Relaxed crystal structures

ScTaO4 (P2/c), relaxed in PBE0:
{"group": "P2/c", "cell": {"a": 4.8, "b": 5.685, "c": 5.109, "beta": 91.45}, "sites": [["Sc", "2e", 0, 0.1756, 0.25], ["Ta", "2f", 0.5, 0.6767, 0.25], ["O", "4g", 0.2352, 0.117, 0.595], ["O", "4g", 0.2833, 0.3927, 0.0652]]}
